Relaxed crystal structures

CuMn2O4 (Imma), relaxed in r2SCAN+U:
{"group": "Imma", "cell": {"a": 5.783, "b": 5.783, "c": 8.787}, "sites": [["Mn", "4a", 0, 0, 0], ["Mn", "4d", 0.25, 0.25, 0.75], ["Cu", "4e", 0, 0.25, 0.383], ["O", "8h", 0, -0.0263, 0.2501], ["O", "8i", 0.2261, 0.25, -0.0244]]}

CuMn2O4 (P4122), relaxed in r2SCAN+U:
{"group": "P4_122", "cell": {"a": 5.791, "c": 8.785}, "sites": [["Mn", "4a", 0, 0.2536, 0], ["Mn", "4b", 0.5, 0.2533, 0], ["Cu", "4c", 0.2479, 0.2479, 0.375], ["O", "8d", -0.0321, 0.253, 0.2468], ["O", "8d", 0.5184, 0.2526, 0.2339]]}

CuMnO2 (Cmcm), relaxed in r2SCAN+U:
{"group": "Cmcm", "cell": {"a": 2.894, "b": 5.619, "c": 11.395}, "sites": [["Mn", "4a", 0, 0, 0], ["Cu", "4c", 0, 0.3692, 0.25], ["O", "8f", 0, 0.361, 0.0901]]}

Cu2Mn2Mo3O12 (P212121), relaxed in r2SCAN+U:
{"group": "P2_12_12_1", "cell": {"a": 5.205, "b": 10.628, "c": 18.004}, "sites": [["Mo", "4a", 0.2499, 0.5083, 0.6024], ["Mo", "4a", 0.2818, 0.9557, 0.5819], ["Mo", "4a", 0.7776, 0.2291, 0.6932], ["Mn", "4a", 0.7403, 0.5497, 0.7285], ["Mn", "4a", 0.762, 0.8928, 0.71], ["Cu", "4a", 0.1109, 0.2453, 0.4943], ["Cu", "4a", 0.2708, 0.7645, 0.4379], ["O", "4a", 0.0546, 0.2205, 0.755], ["O", "4a", 0.068, 0.4567, 0.6837], ["O", "4a", 0.0973, -0.0182, 0.6666], ["O", "4a", 0.0403, 0.6066, 0.5522], ["O", "4a", 0.076, 0.8655, 0.5248], ["O", "4a", 0.5952, 0.0876, 0.7051], ["O", "4a", 0.5725, 0.3561, 0.7214], ["O", "4a", 0.3416, 0.3767, 0.5484], ["O", "4a", 0.3469, 0.1035, 0.5421], ["O", "4a", 0.5225, 0.5942, 0.6354], ["O", "4a", 0.5669, 0.8667, 0.6089], ["O", "4a", 0.8526, 0.2419, 0.5992]]}

Cu2Mn2Mo3O12 (P212121), relaxed in r2SCAN+U:
{"group": "P2_12_12_1", "cell": {"a": 5.338, "b": 10.537, "c": 17.921}, "sites": [["Mo", "4a", 0.2609, 0.5127, 0.6097], ["Mo", "4a", 0.2931, 0.9546, 0.5839], ["Mo", "4a", 0.7772, 0.224, 0.6919], ["Cu", "4a", 0.7408, 0.5458, 0.7334], ["Mn", "4a", 0.7633, 0.8858, 0.7112], ["Mn", "4a", 0.0965, 0.2444, 0.4994], ["Cu", "4a", 0.2631, 0.7782, 0.4294], ["O", "4a", 0.0455, 0.2146, 0.7523], ["O", "4a", 0.0773, 0.455, 0.6863], ["O", "4a", 0.1037, -0.0273, 0.6657], ["O", "4a", 0.062, 0.6199, 0.5637], ["O", "4a", 0.1066, 0.8715, 0.5209], ["O", "4a", 0.6052, 0.0804, 0.7], ["O", "4a", 0.5705, 0.3448, 0.7232], ["O", "4a", 0.3387, 0.3808, 0.5488], ["O", "4a", 0.3528, 0.1092, 0.5438], ["O", "4a", 0.533, 0.5908, 0.6436], ["O", "4a", 0.5709, 0.863, 0.6069], ["O", "4a", 0.8474, 0.2448, 0.5942]]}

Cu2Mn3(AsO4)3 (C2/c), relaxed in r2SCAN+U:
{"group": "C2/c", "cell": {"a": 12.172, "b": 13.272, "c": 6.881, "beta": 113.94}, "sites": [["Cu", "4a", 0, 0, 0], ["Cu", "4e", 0, 0.5026, 0.25], ["Mn", "4e", 0, 0.2609, 0.25], ["Mn", "8f", 0.2877, 0.6544, 0.3811], ["As", "4e", 0, 0.707, 0.25], ["As", "8f", 0.2319, 0.8822, 0.1251], ["O", "8f", 0.4641, 0.7241, 0.5281], ["O", "8f", 0.1056, 0.6162, 0.2684], ["O", "8f", 0.3375, 0.6714, 0.1167], ["O", "8f", 0.1183, 0.3951, 0.3135], ["O", "8f", 0.2157, 0.8108, 0.314], ["O", "8f", 0.3332, 0.4973, 0.3838]]}

CuMnAsO4 (Cmcm), relaxed in r2SCAN+U:
{"group": "Cmcm", "cell": {"a": 5.739, "b": 8.902, "c": 6.416}, "sites": [["Mn", "4a", 0, 0, 0], ["As", "4c", 0, 0.3549, 0.25], ["Cu", "4c", 0, 0.6961, 0.25], ["O", "8f", 0, 0.2426, 0.0375], ["O", "8g", 0.2351, 0.4741, 0.25]]}

CuMnVO4 (P-1), relaxed in r2SCAN+U:
{"group": "P-1", "cell": {"a": 5.178, "b": 5.146, "c": 9.689, "alpha": 90.07, "beta": 105.42, "gamma": 120.22}, "sites": [["Mn", "2i", 0.332, 0.6661, 0], ["V", "2i", 0.131, 0.0667, 0.1958], ["Cu", "1b", 0, 0, 0.5], ["Cu", "1f", 0.5, 0, 0.5], ["O", "2i", 0.2606, 0.1312, 0.3891], ["O", "2i", 0.3969, 0.0451, 0.1304], ["O", "2i", 0.0883, 0.3578, 0.1326], ["O", "2i", 0.7761, 0.7342, 0.1295]]}

Cu2CoMnO4 (P2/m), relaxed in r2SCAN+U:
{"group": "P2/m", "cell": {"a": 5.274, "b": 2.96, "c": 5.912, "beta": 107.51}, "sites": [["Mn", "1a", 0, 0, 0], ["Co", "1e", 0.5, 0.5, 0], ["Cu", "1g", 0.5, 0, 0.5], ["Cu", "1f", 0, 0.5, 0.5], ["O", "2m", 0.368, 0, 0.1771], ["O", "2n", 0.9159, 0.5, 0.1789]]}

CuMnVO4 (Cmcm), relaxed in r2SCAN:
{"group": "Cmcm", "cell": {"a": 5.8, "b": 8.666, "c": 6.35}, "sites": [["Mn", "4a", 0, 0, 0], ["V", "4c", 0, 0.3598, 0.25], ["Cu", "4c", 0, 0.676, 0.25], ["O", "8f", 0, 0.2444, 0.0311], ["O", "8g", 0.2474, 0.479, 0.25]]}
